Relaxed structures from a DFT study of interstitial O in amorphous In-Ga-Zn oxide (In:Ga:Zn = 2:3:1)

They can include metastable forms and reference structures, such as a clean host or a free molecule. Learned potentials proposed many of the starting structures, and made any amorphous part.

A periodic cell (Ga36In24O103Zn12), relaxed in r2SCAN:
175
Lattice="13.0351 0 0 0 13.0351 0 0 0 13.0351" pbc="T T T"
Ga 1.681 1.016 0.024
Ga 8.564 4.316 0.116
O 0.676 7.838 0.084
O 11.292 6.781 0.153
O 5.608 9.9 0.246
Ga 5.524 3.314 0.281
O 3.505 0.871 0.39
Ga 3.549 5.618 0.436
O 6.728 4.673 0.537
Ga 0.117 6.057 0.476
O 8.425 0.045 0.954
O 12.546 4.226 0.957
O 8.525 10.273 0.958
In 6.804 11.552 1.006
Ga 4.36 8.807 1.187
In 0.267 11.071 1.238
O 1.898 5.558 1.333
Zn 9.737 6.654 1.336
O 8.004 7.555 1.284
O 11.731 9.602 1.306
Ga 12.013 1.235 1.461
O 0.778 1.626 1.526
O 9.561 4.765 1.571
In 9.958 11.607 1.821
O 11.8 12.479 1.77
O 5.428 2.613 1.992
In 6.399 6.299 1.984
Ga 4.287 1.116 2.059
Zn 7.258 1.303 2.106
In 1.203 3.59 2.105
O 5.793 12.993 2.08
O 4.359 5.604 2.162
O 12.417 6.523 2.395
O 2.929 8.711 2.378
O 5.678 8.233 2.52
O 11.015 2.209 2.654
In 11.204 4.322 2.77
O 2.91 2.75 2.941
In 8.235 9.086 2.89
In 2.502 6.839 3.035
In 11.578 8.467 3.009
O 1.227 11.353 3.054
Zn 4.426 3.973 3.199
O 9.774 7.448 3.231
O 7.246 10.946 3.176
O 8.125 2.391 3.365
O 10.099 10.154 3.436
O 0.37 6.846 3.455
O 9.455 12.872 3.538
O 3.744 0.296 3.624
O 7.195 5.507 3.697
Ga 9.723 1.614 3.826
O 0.042 4.05 3.777
In 2.623 10.084 3.997
Zn 5.341 12.121 3.961
Ga 2.657 1.533 4.375
Zn 7.143 3.655 4.431
Zn 5.615 8.796 4.44
O 12.504 9.568 4.432
O 4.577 10.425 4.433
Ga 8.179 11.957 4.44
O 0.912 1.003 4.575
O 10.219 4.827 4.642
Ga 0.554 12.234 4.602
O 2.499 5.59 4.69
In 8.745 6.348 4.693
O 5.249 3.654 4.85
O 7.631 8.626 4.917
Ga 0.642 5.324 4.963
O 2.205 8.317 5.12
Ga 10.992 10.59 5.134
O 6.768 12.912 5.093
O 11.854 12.223 5.194
O 10.314 1.982 5.541
O 5.266 7.336 5.742
O 1.813 11.259 5.683
O 9.157 11.033 5.763
Zn 0.507 2.296 5.998
O 2.763 2.357 6.013
O 12.85 6.647 5.996
Ga 9.862 3.687 6.09
In 0.329 8.717 6.085
O 8.022 3.823 6.205
Ga 4.187 3.518 6.274
In 3.302 6.928 6.251
Ga 7.969 9.731 6.39
Zn 11.129 0.46 6.535
O 0.434 4.179 6.51
O 8.293 6.738 6.708
O 6.475 10.712 6.831
O 4.438 12.845 6.798
O 11.577 9.849 6.87
Ga 6.264 12.6 6.86
Ga 3.099 11.551 6.975
Ga 6.427 6.971 7.111
O 3.448 4.967 7.201
O 12.644 1.287 7.352
O 10.774 4.542 7.491
Ga 12.183 5.771 7.464
O 5.013 2.729 7.715
O 7.114 0.864 7.841
O 3.652 9.992 7.842
In 7.042 3.209 7.928
Ga 9.447 7.447 7.936
O 8.959 9.289 7.942
O 1.015 8.63 8.035
Zn 10.325 10.854 8
O 10.053 12.72 7.996
O 11.222 7.28 8.102
In 1.718 4.184 8.179
O 6.066 5.512 8.161
In 3.722 1.234 8.349
O 3.529 7.277 8.323
O 6.366 8.436 8.295
Ga 5.431 10.043 8.344
O 2.471 12.563 8.393
O 9.119 2.471 8.542
Ga 8.732 0.691 8.667
O 1.89 2.245 8.813
O 0.332 5.57 8.899
Ga 4.292 5.644 8.947
Ga 0.315 1.304 9.015
In 12.281 8.94 9.017
Ga 2.626 8.769 9.076
O 5.892 11.627 9.185
In 10.693 3.477 9.289
O 8.812 6.979 9.601
Zn 7.697 8.772 9.662
O 2.978 4.568 9.846
O 11.319 10.606 9.763
O 7.054 3.733 9.94
O 12.231 2.356 10.033
Ga 2.143 11.876 10.045
O 0.554 12.858 10.08
O 1.777 10.104 10.196
In 7.174 5.748 10.413
O 8.183 0.39 10.511
O 4.022 1.71 10.473
Ga 0.693 6.45 10.5
O 4.535 9.316 10.471
O 5.078 6.051 10.591
Ga 7.016 11.911 10.56
O 12.246 7.642 10.701
O 2.105 7.65 10.652
O 7.994 10.349 10.839
O 11.026 4.622 10.919
Zn 7.289 2.25 11.045
Ga 3.032 3.194 11.061
Zn 9.909 10.457 11.097
In 10.371 6.581 11.161
O 3.507 12.136 11.248
Ga 4.954 7.72 11.289
O 6.83 7.834 11.278
In 12.369 11.921 11.371
Ga 4.599 0.577 11.86
O 1.535 2.479 11.927
In 12.531 3.395 11.918
O 0.651 5.247 11.853
O 10.054 8.687 11.927
Ga 1.637 9.025 11.923
Ga 4.393 10.6 11.871
O 8.617 5.731 11.976
O 5.903 12.145 12.046
O 13.018 10.077 12.185
O 10.467 11.996 12.151
O 8.691 2.691 12.344
In 9.573 0.837 12.406
O 5.956 1.819 12.37
O 3.921 4.023 12.626
In 8.002 8.793 12.634
Ga 11.929 8.57 12.732
O 11.501 1.649 12.761
O 0.865 12.456 12.807
O 3.053 9.748 12.901
O 4.334 7.252 13.025

A periodic cell (Ga36In24O103Zn12), relaxed in HSE06:
175
Lattice="13.0351 0 0 0 13.0351 0 0 0 13.0351" pbc="T T T"
Ga 1.672 1.017 0.023
O 0.662 7.819 0.042
Ga 8.557 4.312 0.127
O 11.281 6.785 0.159
Ga 5.523 3.325 0.28
O 5.548 9.951 0.298
O 3.497 0.864 0.383
Ga 3.556 5.623 0.431
Ga 0.107 6.056 0.472
O 6.729 4.675 0.565
O 8.528 10.289 0.946
O 8.441 0.042 0.953
O 12.54 4.24 0.963
In 6.8 11.548 1.004
Ga 4.337 8.805 1.203
In 0.238 11.096 1.246
O 1.901 5.552 1.313
O 8.011 7.574 1.306
O 11.775 9.59 1.3
Zn 9.737 6.649 1.359
Ga 11.996 1.25 1.455
O 0.758 1.64 1.512
O 9.572 4.761 1.568
O 11.752 12.492 1.727
In 9.911 11.647 1.869
Ga 4.306 1.094 2.032
O 5.41 2.605 1.976
In 6.399 6.304 1.997
Zn 7.271 1.3 2.114
In 1.183 3.598 2.099
O 5.813 12.99 2.082
O 4.36 5.598 2.153
O 12.449 6.554 2.411
O 2.916 8.69 2.401
O 5.654 8.208 2.51
O 11.009 2.208 2.669
In 11.196 4.312 2.776
O 2.879 2.781 2.938
In 8.267 9.099 2.894
In 2.505 6.811 3.009
In 11.588 8.477 2.993
O 1.201 11.332 3.064
Zn 4.42 3.958 3.189
O 9.793 7.463 3.242
O 7.285 10.947 3.162
O 8.118 2.393 3.382
O 0.396 6.825 3.441
O 10.119 10.165 3.418
O 3.744 0.32 3.599
O 9.434 12.887 3.571
O 7.217 5.522 3.695
Ga 9.715 1.627 3.844
O 0.031 4.071 3.761
In 2.605 10.067 4.009
Zn 5.317 12.134 3.975
Ga 2.653 1.551 4.348
Zn 5.617 8.797 4.42
O 12.492 9.533 4.441
O 4.565 10.42 4.373
Zn 7.146 3.674 4.451
Ga 8.165 11.951 4.46
O 0.924 1.003 4.583
O 10.197 4.827 4.638
Ga 0.57 12.238 4.613
O 2.499 5.621 4.69
In 8.752 6.367 4.689
O 5.247 3.684 4.845
O 7.639 8.63 4.898
Ga 0.652 5.316 4.961
Ga 11.003 10.58 5.133
O 6.751 12.884 5.113
O 2.201 8.344 5.176
O 11.869 12.207 5.198
O 10.31 1.986 5.551
O 9.157 11.01 5.748
O 1.845 11.287 5.674
O 5.266 7.358 5.753
O 2.788 2.356 5.99
O 12.841 6.624 5.988
Zn 0.566 2.274 6.05
Ga 9.86 3.69 6.088
In 0.307 8.679 6.084
O 8.025 3.805 6.233
In 3.313 6.933 6.242
Ga 4.198 3.523 6.272
Ga 7.967 9.72 6.385
Zn 11.14 0.459 6.536
O 0.468 4.176 6.508
O 8.283 6.749 6.695
O 6.471 10.692 6.825
O 4.447 12.838 6.826
O 11.563 9.826 6.855
Ga 6.267 12.581 6.889
Ga 3.098 11.559 6.991
Ga 6.421 6.98 7.119
O 3.458 4.971 7.195
O 12.656 1.267 7.369
O 10.798 4.507 7.488
Ga 12.184 5.753 7.457
O 5.028 2.716 7.697
O 7.138 0.855 7.835
In 7.053 3.167 7.937
Ga 9.429 7.439 7.938
O 8.949 9.275 7.934
O 3.648 10.004 7.864
O 0.975 8.646 8.036
Zn 10.327 10.844 7.988
O 10.042 12.707 7.979
O 11.203 7.258 8.069
In 1.737 4.21 8.183
O 6.058 5.533 8.17
In 3.721 1.25 8.341
O 3.503 7.279 8.311
O 6.359 8.435 8.315
Ga 5.429 10.04 8.351
O 2.481 12.579 8.402
O 9.126 2.457 8.594
Ga 8.744 0.679 8.681
O 1.892 2.259 8.768
O 0.332 5.567 8.891
Ga 0.334 1.305 9.026
Ga 4.297 5.668 8.951
In 12.237 8.9 9
Ga 2.587 8.764 9.055
O 5.932 11.621 9.167
In 10.716 3.46 9.283
O 8.81 6.969 9.606
Zn 7.692 8.768 9.678
O 11.323 10.576 9.741
O 3.003 4.562 9.841
O 7.055 3.735 9.928
O 12.254 2.363 10.035
Ga 2.169 11.879 10.045
O 0.581 12.862 10.092
O 1.813 10.111 10.197
In 7.176 5.742 10.4
O 8.179 0.385 10.511
O 4 1.699 10.465
Ga 0.665 6.447 10.499
O 4.576 9.33 10.514
O 5.098 6.084 10.586
O 2.062 7.656 10.624
Ga 7.017 11.903 10.571
O 12.208 7.614 10.678
O 8.002 10.348 10.844
O 11.015 4.606 10.909
Zn 7.297 2.254 11.045
Ga 3.041 3.196 11.065
Zn 9.916 10.469 11.088
In 10.364 6.557 11.178
Ga 4.992 7.737 11.315
O 6.861 7.836 11.32
In 12.392 11.89 11.339
O 3.516 12.132 11.262
O 0.623 5.242 11.846
Ga 4.601 0.578 11.853
O 1.54 2.483 11.928
In 12.526 3.4 11.918
O 10.069 8.692 11.924
Ga 1.629 9.021 11.906
Ga 4.368 10.593 11.903
O 8.609 5.706 11.967
O 5.918 12.16 12.05
O 10.49 12.049 12.053
O 13.014 10.067 12.163
O 5.931 1.845 12.346
In 9.579 0.841 12.403
O 8.662 2.674 12.385
O 3.932 4.039 12.613
In 8.056 8.787 12.644
Ga 11.931 8.566 12.724
O 11.471 1.699 12.777
O 0.839 12.462 12.819
O 3.023 9.73 12.907
O 4.327 7.26 13.026

A periodic cell (Ga36In24O103Zn12, charge -1, net moment 1 μB), relaxed in r2SCAN:
175
Lattice="13.0351 0 0 0 13.0351 0 0 0 13.0351" pbc="T T T"
Ga 1.786 1.057 0.038
O 0.641 7.796 0.013
O 2.353 9.969 0.087
O 11.291 6.83 0.191
Ga 5.545 3.339 0.301
O 3.596 0.948 0.413
O 5.298 7.605 0.423
O 6.821 4.628 0.451
Ga 3.424 5.486 0.516
Ga 0.041 6.068 0.587
O 5.026 10.406 0.815
O 8.4 0.133 0.94
O 8.422 10.282 0.9
O 12.473 4.223 0.988
In 6.793 11.649 1
In 0.628 10.852 1.089
O 8.082 7.553 1.224
O 11.899 9.625 1.228
Ga 12.073 1.111 1.424
O 1.833 5.448 1.447
Zn 9.77 6.621 1.371
O 0.801 1.633 1.499
O 9.57 4.721 1.478
In 10.06 11.535 1.608
O 11.951 12.345 1.594
Ga 4.674 8.848 1.738
In 6.476 6.263 1.88
O 5.477 2.677 2.025
O 4.498 5.515 2.011
O 5.837 0.057 2.115
Ga 4.335 1.189 2.105
Zn 7.277 1.385 2.112
In 1.166 3.555 2.156
O 12.892 6.777 2.533
O 3.047 8.568 2.533
O 11.029 2.11 2.551
In 11.116 4.212 2.761
O 6.049 8.262 2.816
In 11.641 8.424 2.893
In 8.193 9.075 2.866
O 2.928 2.747 2.971
O 1.299 11.264 3.043
In 1.861 6.977 3.091
O 7.175 10.951 3.135
Zn 4.381 4.07 3.229
O 9.825 7.401 3.232
O 10.111 10.108 3.242
O 8.206 2.409 3.378
O 9.494 12.822 3.371
O 3.752 0.272 3.601
O 7.244 5.498 3.64
Ga 9.772 1.532 3.775
O 12.984 4.002 3.76
Zn 5.312 12.053 3.857
In 2.558 9.989 4.147
Ga 8.136 12.032 4.28
Ga 2.691 1.498 4.379
Zn 7.144 3.669 4.389
O 12.552 9.453 4.388
O 4.553 10.37 4.405
O 0.943 0.973 4.535
O 2.393 5.529 4.531
Ga 0.584 12.196 4.514
O 10.178 4.761 4.619
In 8.751 6.355 4.704
Zn 5.701 8.852 4.663
O 5.242 3.699 4.859
Ga 10.96 10.615 4.897
O 7.728 8.651 4.964
O 11.864 12.227 5.028
O 6.728 13 4.954
Ga 0.702 4.973 5.09
O 1.961 8.194 5.108
O 10.352 1.91 5.491
O 9.132 11.156 5.564
O 1.837 11.34 5.694
O 5.213 7.331 5.773
O 12.908 6.399 5.895
O 2.827 2.264 6.041
Zn 0.603 2.022 6.133
Ga 9.849 3.598 6.061
In 3.222 6.87 6.146
O 8.013 3.768 6.179
In 12.898 8.527 6.24
Ga 4.188 3.512 6.285
Ga 8.085 9.855 6.318
Zn 11.118 0.352 6.486
O 11.255 9.825 6.548
O 0.474 3.896 6.563
O 8.249 6.704 6.717
O 6.521 10.794 6.712
Ga 6.258 12.686 6.701
O 4.434 12.845 6.832
Ga 3.043 11.605 7.04
O 3.372 4.962 7.14
Ga 6.41 7.005 7.12
O 12.684 1 7.4
Ga 12.083 5.714 7.416
O 10.772 4.407 7.477
O 5.015 2.766 7.743
O 11.234 7.317 7.664
O 7.075 0.857 7.803
Ga 9.483 7.52 7.845
O 3.665 9.991 7.757
In 7.061 3.166 7.9
O 8.894 9.327 7.91
Zn 10.418 10.785 7.936
O 9.943 12.641 7.852
O 0.832 8.747 8.034
Ga 5.469 10.118 8.133
In 1.712 4.165 8.232
O 6.007 5.569 8.186
O 3.442 7.279 8.248
O 6.284 8.476 8.29
In 3.749 1.252 8.373
O 9.122 2.401 8.496
O 2.494 12.61 8.491
Ga 8.705 0.624 8.622
O 1.877 2.218 8.846
O 0.232 5.487 8.854
Ga 2.526 8.78 8.892
Ga 4.268 5.742 8.996
Ga 0.299 1.259 9.067
O 5.849 11.511 9.238
In 10.604 3.459 9.345
O 8.87 7.022 9.516
Zn 7.705 8.878 9.572
O 11.281 10.759 9.624
O 3.023 4.563 9.84
In 12.856 9.461 9.768
O 7.144 3.789 9.873
O 12.216 2.377 10.017
O 1.814 10.191 9.976
Ga 2.126 11.951 10.161
O 0.496 12.857 10.193
In 7.182 5.834 10.281
O 1.835 7.687 10.43
O 8.146 0.385 10.457
O 4.071 1.687 10.493
Ga 0.511 6.39 10.454
O 5.122 6.128 10.622
O 12.141 7.616 10.613
Ga 6.994 11.859 10.577
O 8.078 10.382 10.811
O 11.024 4.643 10.926
Zn 7.295 2.291 10.977
Zn 10.015 10.489 11.002
Ga 3.08 3.182 11.067
In 10.35 6.62 11.129
O 6.86 7.974 11.167
O 4.081 9.2 11.176
O 3.48 12.171 11.397
Ga 5.032 7.696 11.566
In 12.289 12.3 11.723
O 12.703 10.177 11.849
Ga 4.7 0.582 11.899
O 1.553 2.483 11.908
In 12.541 3.396 11.917
O 0.597 5.263 11.883
O 8.588 5.806 11.896
O 10.098 8.719 11.882
O 8.864 2.769 12.098
Ga 2.126 8.423 12.128
O 5.991 12.2 12.086
Ga 3.929 10.642 12.34
O 10.322 11.977 12.26
In 9.479 0.849 12.365
O 6.04 1.874 12.362
O 3.92 3.954 12.63
O 3.374 7.024 12.581
In 8.129 8.755 12.555
O 11.592 1.447 12.651
Ga 11.957 8.619 12.653
O 1.02 12.478 12.83
Ga 8.615 4.337 13.007

A periodic cell (Ga36In24O103Zn12, charge -1, net moment 1 μB), relaxed in HSE06:
175
Lattice="13.0351 0 0 0 13.0351 0 0 0 13.0351" pbc="T T T"
Ga 1.778 1.07 0.049
O 2.319 9.965 0.095
O 11.294 6.837 0.188
Ga 5.547 3.347 0.299
O 3.588 0.938 0.408
O 5.251 7.609 0.427
O 6.821 4.633 0.471
Ga 3.432 5.484 0.538
Ga 0.043 6.071 0.581
O 5.01 10.415 0.822
O 8.424 0.124 0.935
O 8.419 10.301 0.884
O 12.471 4.236 0.991
In 6.787 11.647 0.988
In 0.638 10.863 1.132
O 8.075 7.569 1.218
O 11.972 9.607 1.223
Ga 12.062 1.126 1.422
Zn 9.766 6.633 1.364
O 0.786 1.657 1.499
O 9.579 4.733 1.469
O 1.839 5.446 1.455
In 10.009 11.595 1.631
O 11.909 12.358 1.567
Ga 4.662 8.861 1.755
In 6.478 6.273 1.891
O 5.466 2.664 2.011
O 4.52 5.502 2.015
O 5.855 0.051 2.106
Ga 4.352 1.17 2.08
Zn 7.292 1.379 2.12
In 1.15 3.572 2.165
O 12.912 6.808 2.511
O 3.04 8.565 2.547
O 11.024 2.116 2.564
In 11.105 4.208 2.754
O 6.052 8.263 2.796
In 11.653 8.434 2.877
In 8.201 9.089 2.85
O 2.904 2.765 2.97
In 1.856 6.982 3.095
O 7.194 10.954 3.117
O 1.299 11.257 3.074
Zn 4.387 4.045 3.223
O 9.839 7.427 3.221
O 10.12 10.128 3.209
O 8.2 2.414 3.39
O 9.471 12.844 3.395
O 3.756 0.285 3.575
O 7.265 5.52 3.64
O 12.967 4.044 3.749
Ga 9.765 1.549 3.792
Zn 5.302 12.052 3.853
In 2.559 9.978 4.167
Ga 8.124 12.027 4.288
Ga 2.691 1.504 4.353
Zn 7.157 3.696 4.412
O 12.545 9.436 4.385
O 4.551 10.354 4.358
O 2.371 5.551 4.537
Ga 0.596 12.191 4.547
O 0.96 0.96 4.561
O 10.159 4.774 4.606
Zn 5.705 8.838 4.645
In 8.762 6.388 4.688
O 5.248 3.719 4.862
O 7.736 8.656 4.937
Ga 10.959 10.606 4.88
O 11.875 12.206 5.047
O 6.711 12.977 4.963
Ga 0.692 4.975 5.099
O 1.969 8.193 5.118
O 10.352 1.925 5.497
O 9.125 11.139 5.549
O 1.859 11.337 5.708
O 5.206 7.341 5.782
O 12.895 6.396 5.909
O 2.857 2.249 6.019
Ga 9.856 3.616 6.05
In 3.227 6.856 6.137
Zn 0.683 2.003 6.191
O 8.025 3.748 6.208
In 12.88 8.515 6.23
Ga 4.203 3.503 6.288
Ga 8.08 9.845 6.306
Zn 11.138 0.367 6.489
O 11.218 9.778 6.51
O 0.513 3.891 6.561
O 8.242 6.718 6.696
O 6.518 10.784 6.709
Ga 6.261 12.676 6.715
O 4.442 12.833 6.875
O 3.38 4.95 7.132
Ga 6.406 7.009 7.122
Ga 3.043 11.605 7.068
O 12.701 0.993 7.421
Ga 12.083 5.722 7.435
O 10.799 4.389 7.469
O 5.035 2.735 7.728
O 11.208 7.297 7.677
O 7.109 0.841 7.795
Ga 9.463 7.516 7.847
O 3.665 9.994 7.777
O 9.95 12.636 7.837
In 7.079 3.121 7.911
O 8.875 9.315 7.895
Zn 10.409 10.77 7.899
O 0.809 8.75 8.016
Ga 5.471 10.116 8.133
In 1.725 4.18 8.235
O 5.999 5.59 8.193
O 3.419 7.267 8.231
O 6.278 8.476 8.296
In 3.746 1.257 8.382
O 2.493 12.617 8.506
Ga 8.728 0.611 8.633
O 9.128 2.39 8.564
O 1.875 2.222 8.801
O 0.24 5.481 8.859
Ga 2.497 8.766 8.87
Ga 4.271 5.754 8.997
Ga 0.313 1.252 9.086
O 5.877 11.489 9.245
In 10.643 3.451 9.326
O 8.851 7.018 9.518
Zn 7.7 8.877 9.58
O 11.268 10.702 9.576
O 3.047 4.548 9.832
In 12.845 9.442 9.757
O 7.12 3.789 9.861
O 12.239 2.386 10.023
O 1.798 10.184 9.953
Ga 2.124 11.935 10.162
O 0.508 12.862 10.229
In 7.177 5.827 10.271
O 1.831 7.682 10.415
O 8.152 0.377 10.457
O 4.048 1.677 10.493
Ga 0.505 6.392 10.463
O 5.13 6.152 10.615
O 12.127 7.6 10.597
Ga 7.009 11.853 10.586
O 8.095 10.38 10.813
O 11.011 4.633 10.914
Zn 7.303 2.296 10.977
Zn 10.042 10.486 10.996
Ga 3.089 3.186 11.081
In 10.347 6.611 11.132
O 6.86 7.991 11.195
O 4.042 9.186 11.221
O 3.472 12.156 11.406
Ga 5.041 7.706 11.569
O 12.672 10.173 11.811
In 12.309 12.285 11.753
Ga 4.694 0.579 11.893
O 1.557 2.485 11.909
In 12.535 3.404 11.92
O 0.583 5.25 11.878
O 8.584 5.789 11.877
O 10.104 8.71 11.884
O 8.831 2.756 12.143
Ga 2.146 8.417 12.111
O 6.002 12.215 12.086
O 10.337 12.011 12.208
O 6.014 1.89 12.341
In 9.492 0.856 12.358
Ga 3.893 10.639 12.369
O 3.925 3.964 12.633
O 3.389 7.021 12.611
Ga 11.976 8.615 12.644
In 8.15 8.769 12.551
O 11.582 1.482 12.662
O 1.008 12.485 12.879
Ga 8.607 4.343 13.013
O 0.648 7.77 12.989

A periodic cell (Ga36In24O103Zn12, charge -2), relaxed in r2SCAN:
175
Lattice="13.0351 0 0 0 13.0351 0 0 0 13.0351" pbc="T T T"
Ga 8.608 4.357 0.017
O 2.308 9.959 0.013
O 0.578 7.779 0.058
O 11.279 6.781 0.23
Ga 5.523 3.37 0.311
O 5.809 7.81 0.337
O 3.562 0.953 0.391
O 6.821 4.625 0.51
Ga 3.423 5.555 0.453
Ga 0.039 6.044 0.614
O 4.955 10.449 0.793
O 8.373 0.102 0.914
O 8.363 10.207 0.864
O 12.479 4.204 1.003
In 0.578 10.838 1.029
In 6.774 11.613 0.955
O 11.821 9.602 1.267
Ga 12.07 1.049 1.4
O 1.847 5.435 1.415
O 0.794 1.601 1.474
O 9.6 4.658 1.518
O 8.244 7.493 1.452
Zn 9.889 6.549 1.551
Ga 4.786 8.791 1.612
In 10.054 11.432 1.587
O 11.933 12.294 1.63
In 6.508 6.293 1.905
O 5.455 2.676 2.02
O 4.509 5.575 1.962
O 5.82 0.04 2.076
Ga 4.323 1.182 2.078
Zn 7.274 1.347 2.083
In 1.19 3.529 2.112
O 3.152 8.569 2.473
O 11.056 2.04 2.574
O 12.958 6.784 2.563
In 11.146 4.124 2.796
O 6.042 8.268 2.87
O 2.935 2.749 2.958
In 1.951 6.987 3.05
In 11.675 8.401 2.955
In 8.173 9.062 2.955
O 1.281 11.221 2.995
O 7.155 10.95 3.131
Zn 4.361 4.12 3.195
O 10.083 10.055 3.289
O 9.483 12.767 3.334
O 8.202 2.361 3.36
O 9.969 7.287 3.42
O 3.749 0.267 3.581
O 7.257 5.462 3.655
Ga 9.763 1.47 3.763
O 0.005 3.971 3.751
Zn 5.327 12.059 3.836
In 2.612 10 4.077
Ga 8.137 12.006 4.278
Ga 2.701 1.499 4.367
Zn 7.124 3.618 4.354
O 12.522 9.469 4.447
O 0.957 0.955 4.52
O 2.463 5.521 4.488
O 4.553 10.438 4.547
Ga 0.583 12.174 4.472
O 10.216 4.621 4.654
Zn 5.667 8.879 4.688
O 5.223 3.699 4.825
In 8.798 6.204 4.753
Ga 10.953 10.62 4.946
O 6.748 13.016 4.937
O 2.001 8.212 5.043
O 7.675 8.707 5.035
O 11.862 12.237 4.989
Ga 0.775 4.97 5.05
O 10.298 1.813 5.501
O 9.14 11.168 5.591
O 1.846 11.337 5.644
O 5.185 7.326 5.772
O 0.022 6.41 5.905
O 2.822 2.286 6.023
Zn 0.596 2.029 6.098
Ga 9.835 3.488 6.119
O 8.001 3.779 6.151
In 3.197 6.899 6.156
Ga 4.174 3.551 6.261
In 12.88 8.54 6.279
Ga 8.087 9.88 6.382
Zn 11.127 0.294 6.492
O 0.478 3.909 6.538
O 11.34 9.954 6.644
O 8.228 6.694 6.713
Ga 6.263 12.737 6.685
O 6.574 10.879 6.797
O 4.436 12.892 6.785
Ga 3.064 11.62 6.975
O 3.352 4.989 7.124
Ga 6.397 7.041 7.106
Ga 12.112 5.685 7.337
O 12.667 1.033 7.377
O 10.784 4.404 7.46
O 11.223 7.294 7.455
O 5.007 2.804 7.724
O 3.662 10.018 7.749
O 7.089 0.906 7.788
Ga 9.494 7.471 7.834
In 7.057 3.185 7.881
O 8.953 9.295 7.936
O 9.969 12.637 7.913
O 0.834 8.738 8.058
Zn 10.445 10.789 8.066
In 1.706 4.196 8.221
O 5.988 5.633 8.223
O 6.309 8.555 8.218
Ga 5.455 10.19 8.165
In 3.738 1.277 8.339
O 3.424 7.301 8.281
O 9.182 2.427 8.363
O 2.495 12.63 8.427
Ga 8.723 0.665 8.608
O 1.863 2.246 8.823
O 0.189 5.481 8.848
Ga 2.537 8.82 8.921
Ga 0.275 1.306 9.043
Ga 4.262 5.795 9.058
O 5.739 11.633 9.241
In 10.572 3.512 9.346
O 8.969 6.862 9.477
Zn 7.709 8.952 9.54
O 7.258 3.815 9.84
O 3.006 4.589 9.842
In 12.878 9.42 9.825
O 11.292 10.766 9.783
O 12.187 2.408 10.001
O 1.802 10.242 9.957
Ga 2.136 11.996 10.104
O 0.495 12.887 10.141
In 7.181 5.868 10.26
O 8.149 0.469 10.437
Ga 0.462 6.39 10.448
O 1.736 7.746 10.447
O 4.04 1.701 10.468
Ga 6.963 11.94 10.53
O 12.068 7.592 10.598
O 5.114 6.115 10.694
O 8.054 10.492 10.672
Zn 7.287 2.335 10.993
O 10.942 4.606 10.998
O 6.921 7.963 11.01
Ga 3.062 3.196 11.066
O 4.193 9.233 11.079
Zn 9.91 10.427 11.113
In 10.305 6.598 11.18
O 3.445 12.191 11.389
Ga 5.052 7.707 11.644
In 12.244 12.193 11.574
Ga 4.677 0.597 11.881
O 1.532 2.486 11.893
In 12.505 3.381 11.929
O 0.554 5.259 11.873
O 12.697 10.111 11.918
O 8.519 5.873 11.985
O 9.995 8.667 11.962
O 5.993 12.261 12.061
O 8.822 2.777 12.157
Ga 2.076 8.34 12.193
O 5.991 1.925 12.331
Ga 3.889 10.614 12.277
O 10.317 11.963 12.287
In 9.472 0.851 12.377
O 3.9 3.98 12.622
O 11.556 1.463 12.658
O 3.416 7.143 12.652
In 7.971 8.495 12.694
Ga 11.875 8.581 12.708
O 0.925 12.477 12.771
Ga 1.751 1.025 13.026
